Relaxed structures from a DFT study of Mg on Al's site next to interstitial H in Al2O3 (R-3c)

They can include metastable forms and reference structures, such as a clean host or a free molecule. Learned potentials proposed many of the starting structures, and made any amorphous part.

A periodic cell (Al75HMgO114), relaxed in DD-r2SCAN (32.2% exact exchange):
191
Lattice="4.7188 10.8976 -4.2966 7.0782 -9.5354 -4.2966 -11.797 -1.3622 -4.2966" pbc="T T T"
O -0.723 -1.468 -11.814
O 1.642 0.106 -11.808
O -0.916 1.361 -11.807
Al 0.003 -0.001 -10.974
Al -0.016 -2.713 -10.501
Al -2.363 1.36 -10.499
Al 2.362 1.36 -10.495
O -1.642 -5.337 -9.669
O -3.808 -4.092 -9.67
O 0.862 -4.053 -9.658
O -1.651 -2.829 -9.669
O 3.086 -2.835 -9.662
O -3.998 -1.251 -9.666
O 0.722 -1.247 -9.666
O 5.447 -1.236 -9.671
O -1.447 -0.001 -9.666
O 3.274 -0.001 -9.664
O -3.998 1.255 -9.662
O 0.723 1.253 -9.67
O 5.441 1.256 -9.668
O -1.64 2.834 -9.668
O 3.081 2.834 -9.665
O -3.805 4.086 -9.666
O 0.912 4.087 -9.669
O -1.637 5.338 -9.668
Al -4.72 -5.456 -8.834
Al -0.004 -5.441 -8.833
Al -2.363 -1.359 -8.828
Al 2.361 -1.367 -8.829
Al 7.082 -1.34 -8.836
Al -4.727 2.73 -8.832
Al -0.003 2.723 -8.843
Al 4.717 2.723 -8.83
Al -2.353 6.813 -8.832
Al -2.364 -4.085 -8.356
Al 2.347 -4.089 -8.352
Al -4.716 0.002 -8.353
Al 0.002 -0.005 -8.356
Al 4.718 -0.002 -8.356
Al 9.441 0.004 -8.355
Al -2.363 4.088 -8.351
Al 2.361 4.088 -8.358
Al -4.716 8.167 -8.351
Al -4.721 -8.173 -8.307
O -5.464 3.974 -7.553
O -0.912 -9.534 -7.517
O -3.081 -8.287 -7.508
O -5.444 -6.701 -7.511
O -0.73 -6.702 -7.52
O -3.277 -5.451 -7.521
O 1.431 -5.451 -7.511
O -5.446 -4.203 -7.529
O -0.734 -4.196 -7.512
O 3.974 -4.187 -7.471
O -3.086 -2.612 -7.52
O 1.633 -2.612 -7.513
O 6.364 -2.619 -7.523
O -5.631 -1.363 -7.524
O -0.915 -1.363 -7.519
O 3.808 -1.363 -7.516
O 8.524 -1.356 -7.518
O -3.081 -0.105 -7.514
O 1.639 -0.113 -7.519
O 6.355 -0.111 -7.519
O -5.445 1.471 -7.518
O -0.717 1.468 -7.53
O 3.998 1.47 -7.519
O 8.715 1.473 -7.514
O -3.268 2.731 -7.501
O 1.453 2.718 -7.525
O 6.162 2.722 -7.514
O -0.718 3.974 -7.526
O 3.993 3.974 -7.52
O 8.715 3.976 -7.517
O -7.81 5.563 -7.527
O -3.082 5.559 -7.51
O 1.637 5.563 -7.527
O -5.638 6.812 -7.519
O -0.907 6.828 -7.549
O -3.079 8.066 -7.518
Al -7.083 -6.811 -6.677
Al -2.358 -6.809 -6.681
Al 2.347 -6.82 -6.679
Al -4.722 -2.726 -6.69
Al -0.003 -2.725 -6.682
Al 4.717 -2.735 -6.688
Al 9.436 -2.721 -6.683
Al -7.084 1.357 -6.682
Al -2.345 1.362 -6.666
Al 2.368 1.352 -6.682
Al 7.077 1.361 -6.68
Al -4.748 5.442 -6.683
Al 4.719 5.444 -6.685
Al -0.005 5.467 -6.71
Al -2.355 9.539 -6.682
Al 2.359 -9.532 -6.207
Al 4.651 -5.472 -6.217
Al -4.72 -5.447 -6.208
Al -0.002 -5.449 -6.208
Al -7.076 -1.362 -6.209
Al -2.36 -1.362 -6.205
Al 2.362 -1.369 -6.204
Al 7.08 -1.364 -6.208
Al -9.425 2.728 -6.208
Al -4.748 2.723 -6.216
Al 0.027 2.712 -6.244
Al 4.72 2.721 -6.208
Al -2.353 6.823 -6.21
Al 2.378 6.82 -6.217
Al 7.075 6.81 -6.203
O 3.073 -8.07 -5.353
O 0.905 -6.815 -5.369
O 5.646 -6.803 -5.366
O -1.639 -5.56 -5.371
O 3.059 -5.566 -5.35
O 7.816 -5.575 -5.357
O -8.712 -3.98 -5.369
O -3.994 -3.973 -5.382
O 0.72 -3.976 -5.367
O 5.458 -4.016 -5.407
O -6.163 -2.722 -5.381
O -1.445 -2.724 -5.371
O 3.276 -2.724 -5.354
O -8.71 -1.477 -5.368
O -3.998 -1.466 -5.374
O 0.724 -1.472 -5.367
O 5.445 -1.487 -5.372
O -6.353 0.11 -5.372
O -1.637 0.096 -5.36
O 3.09 0.103 -5.37
O -8.531 1.354 -5.368
O -3.797 1.382 -5.363
O 0.929 1.356 -5.373
O 5.633 1.359 -5.371
O -6.381 2.608 -5.376
O 3.086 2.609 -5.369
O -4.17 4.217 -5.415
O 0.739 4.196 -5.381
O 5.437 4.192 -5.379
O 3.274 5.446 -5.376
O -1.361 5.536 -5.407
O 0.765 6.737 -5.378
O 5.436 6.702 -5.376
O 3.09 8.293 -5.375
O 0.918 9.545 -5.372
O -1.549 2.563 -5.345
Mg -2.473 4.146 -4.666
Al 4.715 -8.171 -4.533
Al -2.361 -4.085 -4.541
Al 2.353 -4.085 -4.527
Al -9.424 -0.011 -4.518
Al -4.714 0.009 -4.535
Al 0.002 0.002 -4.535
Al 4.726 -0.007 -4.536
Al 2.366 4.08 -4.535
Al 4.72 8.17 -4.531
Al 2.354 -6.814 -4.053
Al -4.714 -2.711 -4.07
Al 0.001 -2.723 -4.06
Al 4.714 -2.729 -4.063
Al -7.081 1.366 -4.061
Al 2.367 1.352 -4.06
Al 0.044 5.521 -4.129
Al 4.708 5.451 -4.069
Al -2.36 1.377 -4.04
H -0.782 3.381 -4.035
O -0.772 4.005 -3.278
O 1.634 -5.34 -3.217
O -0.912 -4.087 -3.225
O 3.807 -4.09 -3.224
O -3.076 -2.828 -3.233
O 1.636 -2.836 -3.219
O -0.721 -1.251 -3.218
O 4 -1.254 -3.222
O -5.439 -1.246 -3.225
O -3.273 0.002 -3.22
O 1.45 -0.005 -3.217
O 3.999 1.247 -3.222
O -5.447 1.252 -3.224
O -0.705 1.259 -3.2
O -3.082 2.805 -3.162
O 1.648 2.817 -3.206
O 3.8 4.084 -3.225
O 1.638 5.341 -3.23
Al -2.362 -1.359 -2.388
Al 2.367 -1.366 -2.383
Al 0.076 2.653 -2.269
Al 0.001 -0.028 -1.907
O 0.919 -1.369 -1.07
O -1.635 -0.106 -1.07
O 0.73 1.441 -1.04

A periodic cell (Al75HMgO114, charge -2), relaxed in DD-r2SCAN (32.2% exact exchange):
191
Lattice="4.7188 10.8976 -4.2966 7.0782 -9.5354 -4.2966 -11.797 -1.3622 -4.2966" pbc="T T T"
O -0.727 -1.462 -11.812
O 1.635 0.113 -11.814
O -0.914 1.365 -11.819
Al 0.005 0.006 -10.979
Al 0.004 -2.723 -10.505
Al -2.36 1.359 -10.507
Al 2.368 1.37 -10.511
O -3.81 -4.075 -9.656
O 0.911 -4.089 -9.667
O -1.627 -2.833 -9.665
O 3.076 -2.836 -9.67
O -3.951 -1.269 -9.674
O 0.723 -1.254 -9.671
O 5.437 -1.249 -9.67
O -1.44 -0.001 -9.673
O 3.27 0.001 -9.676
O -3.986 1.25 -9.667
O 0.722 1.251 -9.681
O 5.437 1.258 -9.655
O -1.634 2.837 -9.678
O 3.086 2.835 -9.664
O -3.791 4.095 -9.667
O 0.912 4.088 -9.675
O -1.632 5.342 -9.666
O -1.654 -5.321 -9.648
Al -0.003 -5.463 -8.84
Al -4.719 -5.443 -8.824
Al -2.34 -1.368 -8.828
Al 2.36 -1.359 -8.831
Al 7.07 -1.355 -8.83
Al -4.695 2.73 -8.821
Al 0.002 2.723 -8.838
Al -2.364 6.81 -8.828
Al 4.715 2.727 -8.741
Al -4.714 -8.17 -8.36
Al -2.353 -4.092 -8.353
Al 2.355 -4.089 -8.356
Al -4.698 -0.035 -8.364
Al 0.005 0.006 -8.354
Al 9.434 0.004 -8.356
Al -2.351 4.095 -8.357
Al -4.724 8.175 -8.356
Al 4.71 0.014 -8.342
Al 2.362 4.075 -8.347
O 1.41 2.718 -7.56
O -0.912 -9.532 -7.532
O -3.081 -8.282 -7.519
O -5.444 -6.704 -7.513
O -0.719 -6.708 -7.535
O 1.448 -5.451 -7.517
O -3.271 -5.449 -7.513
O -5.436 -4.21 -7.513
O -0.717 -4.199 -7.519
O 3.988 -4.197 -7.519
O -3.065 -2.625 -7.509
O 1.636 -2.62 -7.523
O 6.345 -2.609 -7.52
O -5.589 -1.401 -7.517
O -0.902 -1.366 -7.521
O 3.808 -1.379 -7.541
O 8.523 -1.354 -7.52
O -3.063 -0.123 -7.518
O 1.637 -0.117 -7.536
O 6.364 -0.122 -7.534
O -5.312 1.461 -7.476
O -0.749 1.474 -7.55
O 3.993 1.468 -7.506
O 8.716 1.475 -7.523
O -3.247 2.746 -7.516
O 6.178 2.731 -7.505
O -5.44 3.98 -7.521
O -0.729 3.986 -7.525
O 3.994 4.004 -7.536
O 8.716 3.977 -7.522
O -7.801 5.586 -7.518
O -3.084 5.562 -7.518
O 1.632 5.558 -7.522
O -5.63 6.814 -7.507
O -0.917 6.809 -7.518
O -3.083 8.063 -7.515
Al -7.092 1.356 -6.971
Al -7.079 -6.814 -6.682
Al -2.347 -6.816 -6.682
Al 2.351 -6.819 -6.68
Al -4.705 -2.737 -6.678
Al 0.006 -2.731 -6.679
Al 4.714 -2.724 -6.681
Al 9.433 -2.714 -6.682
Al -2.36 1.363 -6.684
Al 2.348 1.371 -6.656
Al 7.067 1.362 -6.695
Al -4.72 5.444 -6.681
Al -0.005 5.449 -6.679
Al 4.72 5.443 -6.703
Al -2.363 9.548 -6.678
Al 2.344 -9.528 -6.205
Al -4.714 -5.455 -6.207
Al 0.002 -5.464 -6.211
Al 4.713 -5.452 -6.21
Al -7.06 -1.361 -6.175
Al -2.353 -1.364 -6.203
Al 2.366 -1.355 -6.211
Al 7.075 -1.356 -6.202
Al -9.448 2.736 -6.202
Al -4.722 2.71 -6.193
Al -0.002 2.718 -6.216
Al -2.366 6.82 -6.207
Al 2.356 6.811 -6.206
Al 7.071 6.81 -6.209
Al 4.694 2.719 -5.932
O 2.93 2.702 -5.507
O 3.086 -8.065 -5.372
O 0.915 -6.817 -5.364
O 5.629 -6.809 -5.371
O -1.638 -5.557 -5.382
O 3.083 -5.563 -5.373
O -8.718 -3.989 -5.364
O -3.993 -3.983 -5.368
O 0.72 -3.985 -5.374
O 5.44 -3.986 -5.368
O -6.156 -2.736 -5.358
O -1.446 -2.732 -5.374
O 3.269 -2.739 -5.381
O -3.984 -1.482 -5.358
O 0.721 -1.489 -5.376
O 5.443 -1.497 -5.367
O -1.64 0.104 -5.368
O 3.118 0.079 -5.425
O 5.704 1.241 -5.412
O 0.837 1.327 -5.443
O -8.53 1.355 -5.397
O -3.785 1.363 -5.355
O -6.351 2.625 -5.386
O -1.64 2.62 -5.373
O -3.998 4.196 -5.369
O 0.685 4.22 -5.376
O 5.513 4.31 -5.423
O -1.465 5.46 -5.368
O 3.269 5.466 -5.372
O 0.71 6.715 -5.381
O 5.435 6.739 -5.373
O 3.07 8.287 -5.365
O 0.909 9.542 -5.371
O 7.789 -5.544 -5.344
O -8.719 -1.5 -5.348
O -6.321 0.09 -5.349
Al -9.428 0.002 -4.552
Al 4.72 -8.172 -4.537
Al -2.356 -4.093 -4.534
Al 2.355 -4.092 -4.537
Al -4.713 0 -4.529
Al 0.016 0.002 -4.536
Al 4.696 -0.027 -4.508
Al -2.363 4.086 -4.534
Al 2.322 4.098 -4.527
Al 4.71 8.186 -4.529
H 4.667 2.718 -4.305
Al -7.071 1.354 -4.153
Al 2.351 -6.818 -4.053
Al -4.721 -2.726 -4.054
Al -0.003 -2.719 -4.057
Al 4.72 -2.742 -4.06
Al -2.354 1.359 -4.06
Al -0.016 5.46 -4.058
Al 4.716 5.48 -4.075
Mg 2.341 1.366 -4.02
O 1.643 -5.325 -3.239
O -0.917 -4.083 -3.227
O 3.809 -4.098 -3.225
O -3.089 -2.84 -3.219
O 1.635 -2.846 -3.223
O -5.438 -1.26 -3.207
O -0.765 -1.272 -3.227
O 4.001 -1.313 -3.213
O 1.368 -0.093 -3.191
O -3.277 0.001 -3.217
O -5.443 1.252 -3.225
O -0.729 1.259 -3.219
O -3.087 2.833 -3.221
O 1.593 2.953 -3.19
O -0.934 4.096 -3.219
O 3.744 4.228 -3.168
O 1.596 5.403 -3.225
O 4.04 1.1 -3.126
Al -2.373 -1.363 -2.384
Al 2.359 -1.365 -2.391
Al 0.001 2.737 -2.39
Al 0.004 -0.014 -1.921
O -1.637 -0.11 -1.074
O 0.721 1.475 -1.075
O 0.903 -1.369 -1.049

A periodic cell (Al75HMgO114, charge +2, net moment 2 μB), relaxed in r2SCAN:
191
Lattice="4.7594 10.9914 -4.332 7.1392 -9.6175 -4.332 -11.8986 -1.3739 -4.332" pbc="T T T"
O -0.733 -1.492 -11.909
O 1.625 0.122 -11.942
O -0.928 1.357 -11.899
Al -0.016 -0.019 -11.056
Al -0.002 -2.755 -10.59
Al -2.367 1.358 -10.561
Al 2.381 1.401 -10.569
O 0.732 -1.257 -9.753
O 3.28 0.006 -9.762
O -4.018 1.276 -9.76
O 0.727 1.263 -9.759
O 5.478 1.261 -9.751
O -1.652 2.86 -9.758
O -3.831 4.116 -9.752
O 0.922 4.125 -9.75
O -1.66 -5.401 -9.747
O -3.846 -4.115 -9.738
O 0.921 -4.122 -9.749
O -1.651 -2.867 -9.745
O 3.103 -2.856 -9.746
O -4.028 -1.258 -9.748
O 5.477 -1.258 -9.746
O -1.455 -0.006 -9.736
O 3.106 2.87 -9.744
O -1.651 5.385 -9.738
Al 0.001 2.75 -8.964
Al -0.003 -5.494 -8.909
Al -2.383 -1.385 -8.903
Al 2.379 -1.371 -8.905
Al 7.127 -1.36 -8.904
Al -4.756 2.747 -8.905
Al 4.76 2.748 -8.909
Al -2.385 6.877 -8.905
Al -4.785 -5.409 -8.83
Al -4.775 -8.251 -8.387
Al -2.373 -4.12 -8.421
Al 2.357 -4.108 -8.42
Al -4.756 -0.007 -8.422
Al -0.001 -0.008 -8.414
Al 4.763 0.004 -8.423
Al 9.518 -0.039 -8.415
Al -2.386 4.128 -8.415
Al 2.389 4.128 -8.42
Al -4.762 8.226 -8.446
O -0.92 -9.605 -7.573
O -3.108 -8.332 -7.59
O -5.49 -6.754 -7.573
O -0.728 -6.754 -7.579
O -3.313 -5.487 -7.578
O 1.457 -5.494 -7.583
O -5.507 -4.221 -7.558
O -0.729 -4.235 -7.583
O 4.008 -4.212 -7.578
O -3.111 -2.642 -7.578
O 1.641 -2.622 -7.582
O 6.397 -2.606 -7.577
O -5.674 -1.379 -7.582
O -0.924 -1.377 -7.581
O 3.826 -1.357 -7.58
O 8.592 -1.389 -7.576
O -3.112 -0.118 -7.586
O 1.639 -0.089 -7.561
O 6.411 -0.103 -7.582
O -5.462 1.486 -7.58
O -0.741 1.49 -7.591
O 4.04 1.485 -7.59
O 8.79 1.469 -7.569
O -3.274 2.748 -7.558
O 1.46 2.737 -7.594
O 6.228 2.753 -7.584
O -5.466 4.013 -7.583
O -0.723 4.019 -7.59
O 4.036 4.008 -7.584
O 8.802 4.029 -7.607
O -7.866 5.604 -7.579
O -3.11 5.611 -7.58
O 1.638 5.585 -7.557
O -5.684 6.874 -7.584
O -0.933 6.877 -7.578
O -3.124 8.139 -7.583
Al -2.374 -6.851 -6.739
Al 2.376 -6.865 -6.743
Al -7.138 -6.843 -6.724
Al -0.006 -2.751 -6.74
Al 9.523 -2.758 -6.732
Al -4.759 -2.74 -6.73
Al 4.749 -2.725 -6.735
Al -2.39 1.344 -6.738
Al -7.107 1.375 -6.742
Al 2.41 1.382 -6.742
Al 7.134 1.372 -6.737
Al -4.76 5.504 -6.74
Al -0.019 5.516 -6.74
Al 4.763 5.491 -6.74
Al -2.387 9.615 -6.739
Al 0.001 2.749 -6.403
Al 2.364 -9.629 -6.258
Al -0.002 -5.492 -6.258
Al 4.74 -5.46 -6.272
Al -7.131 -1.378 -6.258
Al -2.387 -1.392 -6.259
Al 2.37 -1.369 -6.255
Al 7.14 -1.366 -6.254
Al -9.48 2.724 -6.296
Al -4.749 2.756 -6.254
Al 4.779 2.754 -6.264
Al -2.392 6.88 -6.258
Al 2.381 6.856 -6.253
Al 7.135 6.871 -6.26
H 7.247 -5.582 -6.191
Al -4.757 -5.484 -6.222
O 3.095 -8.146 -5.412
O 0.919 -6.869 -5.42
O -1.657 -5.604 -5.413
O 3.1 -5.602 -5.421
O 7.84 -5.56 -5.397
O -8.793 -4.009 -5.418
O -4.032 -4.01 -5.403
O 0.727 -4.011 -5.416
O 5.486 -4.002 -5.394
O -1.461 -2.755 -5.416
O -6.219 -2.748 -5.412
O 3.297 -2.74 -5.414
O -8.783 -1.481 -5.413
O -4.033 -1.488 -5.413
O 0.726 -1.488 -5.414
O 5.485 -1.481 -5.413
O -6.408 0.115 -5.414
O -1.665 0.105 -5.433
O 3.097 0.121 -5.406
O -8.589 1.38 -5.408
O -3.822 1.383 -5.401
O 5.691 1.378 -5.416
O -6.4 2.637 -5.413
O 3.125 2.626 -5.44
O -4.03 4.237 -5.41
O 5.499 4.235 -5.418
O -1.456 5.504 -5.418
O 3.307 5.491 -5.414
O 0.724 6.743 -5.406
O 5.491 6.759 -5.415
O 3.101 8.341 -5.408
O 0.916 9.61 -5.411
O 0.859 1.427 -5.342
O -1.569 2.665 -5.329
O 0.71 4.154 -5.342
O 5.546 -6.839 -5.231
Al -2.383 -4.12 -4.569
Al 2.375 -4.116 -4.575
Al -0.035 -0.058 -4.572
Al -4.771 -0.013 -4.574
Al 4.777 0 -4.574
Al 2.444 4.114 -4.576
Al -2.412 4.171 -4.568
Al 4.757 8.241 -4.577
Al 4.699 -8.344 -4.543
Al -9.427 0.007 -4.545
Al 2.356 -6.859 -4.113
Al -0.003 -2.778 -4.088
Al -4.766 -2.748 -4.085
Al 4.736 -2.735 -4.084
Al -2.436 1.331 -4.063
Al 2.444 1.348 -4.07
Al -7.117 1.394 -4.085
Al 4.786 5.51 -4.089
Al 0 5.565 -4.08
Mg 0.006 2.719 -3.855
O 1.653 -5.384 -3.252
O 1.649 -2.861 -3.252
O -0.931 -4.139 -3.248
O 3.835 -4.118 -3.246
O -3.119 -2.878 -3.242
O -5.504 -1.266 -3.249
O -0.739 -1.311 -3.249
O 4.021 -1.253 -3.249
O -3.329 -0.031 -3.243
O 1.446 0.016 -3.234
O -0.819 1.14 -3.224
O -5.481 1.265 -3.25
O 4.07 1.258 -3.246
O 1.798 2.846 -3.242
O -3.088 2.865 -3.228
O 3.887 4.137 -3.249
O -0.936 4.237 -3.18
O 1.649 5.37 -3.239
Al -2.394 -1.401 -2.406
Al 2.37 -1.373 -2.412
Al -0.037 -0.012 -1.957
O 0.914 -1.373 -1.092
O -1.661 -0.133 -1.074
O 0.731 1.372 -0.912

A periodic cell (Al75HMgO114), relaxed in r2SCAN:
191
Lattice="4.7594 10.9914 -4.332 7.1392 -9.6175 -4.332 -11.8986 -1.3739 -4.332" pbc="T T T"
O -0.729 -1.481 -11.91
O 1.656 0.107 -11.906
O -0.924 1.372 -11.904
Al 0.003 -0.001 -11.066
Al -0.016 -2.737 -10.585
Al -2.384 1.371 -10.583
Al 2.383 1.372 -10.579
O 5.494 -1.247 -9.751
O -1.656 -5.383 -9.749
O -3.841 -4.128 -9.75
O 0.87 -4.088 -9.737
O -1.666 -2.854 -9.749
O 3.112 -2.859 -9.741
O -4.033 -1.262 -9.745
O 0.728 -1.257 -9.745
O -1.459 -0.001 -9.745
O 3.303 -0.001 -9.743
O -4.032 1.266 -9.741
O 0.729 1.263 -9.749
O 5.488 1.267 -9.747
O -1.654 2.858 -9.747
O 3.108 2.858 -9.745
O -3.838 4.121 -9.746
O 0.92 4.122 -9.749
O -1.651 5.384 -9.748
Al -4.761 -5.503 -8.91
Al -0.005 -5.488 -8.908
Al -2.383 -1.371 -8.902
Al 2.382 -1.379 -8.903
Al 7.143 -1.352 -8.911
Al -0.004 2.746 -8.917
Al 4.757 2.747 -8.905
Al -4.768 2.753 -8.906
Al -2.373 6.872 -8.906
Al -4.762 -8.244 -8.373
Al -2.385 -4.12 -8.422
Al 2.367 -4.124 -8.418
Al -4.757 0.002 -8.42
Al 0.002 -0.005 -8.422
Al 4.758 -0.002 -8.423
Al 9.522 0.004 -8.421
Al -2.383 4.124 -8.417
Al 2.381 4.123 -8.424
Al -4.757 8.238 -8.417
O -0.92 -9.617 -7.579
O -3.107 -8.359 -7.569
O -5.491 -6.758 -7.573
O -0.736 -6.759 -7.582
O -3.305 -5.499 -7.583
O 1.443 -5.498 -7.573
O -5.493 -4.24 -7.592
O -0.741 -4.233 -7.574
O -3.113 -2.635 -7.582
O 1.647 -2.634 -7.575
O 6.419 -2.642 -7.585
O -5.679 -1.375 -7.586
O -0.923 -1.375 -7.58
O 3.841 -1.375 -7.578
O 8.597 -1.368 -7.58
O -3.107 -0.107 -7.575
O 1.653 -0.114 -7.58
O 6.41 -0.112 -7.58
O -5.492 1.484 -7.579
O -0.724 1.481 -7.591
O 4.033 1.482 -7.581
O 8.79 1.485 -7.576
O 1.465 2.742 -7.587
O 6.215 2.745 -7.576
O -3.295 2.755 -7.562
O -5.511 4.008 -7.616
O -0.725 4.009 -7.588
O 4.027 4.008 -7.582
O 8.79 4.01 -7.579
O -7.877 5.611 -7.589
O -3.109 5.607 -7.572
O 1.651 5.612 -7.589
O -5.687 6.871 -7.581
O -0.914 6.888 -7.612
O -3.106 8.136 -7.58
O 4.008 -4.223 -7.533
Al -0.005 5.515 -6.768
Al -7.144 -6.87 -6.734
Al -2.378 -6.868 -6.738
Al 2.367 -6.879 -6.736
Al 4.758 -2.76 -6.745
Al -4.762 -2.749 -6.747
Al -0.003 -2.748 -6.739
Al 9.518 -2.745 -6.741
Al -7.145 1.369 -6.739
Al -2.366 1.373 -6.723
Al 2.389 1.364 -6.739
Al 7.138 1.373 -6.737
Al -4.788 5.488 -6.74
Al 4.76 5.491 -6.742
Al -2.375 9.621 -6.739
Al 2.379 -9.614 -6.256
Al -4.761 -5.494 -6.257
Al -0.003 -5.496 -6.257
Al 4.69 -5.52 -6.267
Al -7.136 -1.374 -6.258
Al -2.38 -1.374 -6.254
Al 2.383 -1.381 -6.253
Al 7.141 -1.377 -6.257
Al -4.788 2.747 -6.265
Al 0.028 2.736 -6.293
Al 4.761 2.744 -6.257
Al -9.506 2.751 -6.257
Al -2.373 6.882 -6.259
Al 2.399 6.879 -6.266
Al 7.136 6.869 -6.252
O 5.505 -4.051 -5.452
O -4.207 4.255 -5.46
O -1.373 5.584 -5.452
O 3.099 -8.14 -5.397
O 0.913 -6.874 -5.413
O 5.694 -6.863 -5.411
O -1.653 -5.608 -5.415
O 3.084 -5.614 -5.394
O 7.884 -5.623 -5.401
O -8.787 -4.014 -5.413
O -4.028 -4.007 -5.427
O 0.726 -4.01 -5.411
O -6.216 -2.745 -5.426
O -1.458 -2.748 -5.415
O 3.304 -2.747 -5.398
O -8.785 -1.489 -5.412
O -4.032 -1.479 -5.418
O 0.731 -1.485 -5.411
O 5.492 -1.5 -5.417
O -6.407 0.112 -5.417
O -1.651 0.098 -5.404
O 3.117 0.104 -5.414
O -8.604 1.366 -5.412
O -3.828 1.395 -5.406
O 0.938 1.367 -5.417
O 5.682 1.37 -5.415
O -6.436 2.63 -5.42
O -1.561 2.588 -5.385
O 3.113 2.631 -5.413
O 0.747 4.233 -5.427
O 5.484 4.228 -5.423
O 3.303 5.493 -5.42
O 0.772 6.796 -5.423
O 5.483 6.76 -5.42
O 3.116 8.365 -5.419
O 0.926 9.627 -5.416
Mg -2.496 4.184 -4.707
Al 4.756 -8.241 -4.572
Al -2.381 -4.12 -4.58
Al 2.373 -4.121 -4.566
Al -9.505 -0.011 -4.557
Al -4.755 0.009 -4.574
Al 0.002 0.002 -4.574
Al 4.767 -0.008 -4.575
Al 2.387 4.115 -4.575
Al 4.76 8.241 -4.57
Al 0.045 5.568 -4.162
Al 2.374 -6.873 -4.084
Al 4.755 -2.752 -4.094
Al -4.755 -2.735 -4.102
Al 0.001 -2.746 -4.091
Al -7.142 1.378 -4.093
Al -2.381 1.39 -4.07
Al 2.388 1.363 -4.091
H -0.797 3.407 -4.074
Al 4.749 5.498 -4.101
O -0.92 -4.122 -3.251
O 3.84 -4.125 -3.25
O -3.103 -2.852 -3.259
O -5.486 -1.257 -3.251
O -5.493 1.262 -3.251
O -0.778 4.039 -3.305
O 3.833 4.119 -3.252
O 1.653 5.387 -3.256
O 1.649 -5.386 -3.243
O 1.651 -2.86 -3.245
O -0.727 -1.262 -3.244
O 4.034 -1.265 -3.248
O -3.301 0.003 -3.246
O 1.462 -0.005 -3.244
O -0.711 1.269 -3.225
O 4.034 1.257 -3.249
O -3.11 2.83 -3.188
O 1.664 2.841 -3.232
Al -2.383 -1.371 -2.41
Al 2.387 -1.378 -2.405
Al 0.077 2.676 -2.29
Al 0 -0.028 -1.92
O 0.927 -1.381 -1.078
O -1.649 -0.107 -1.079
O 0.736 1.454 -1.049
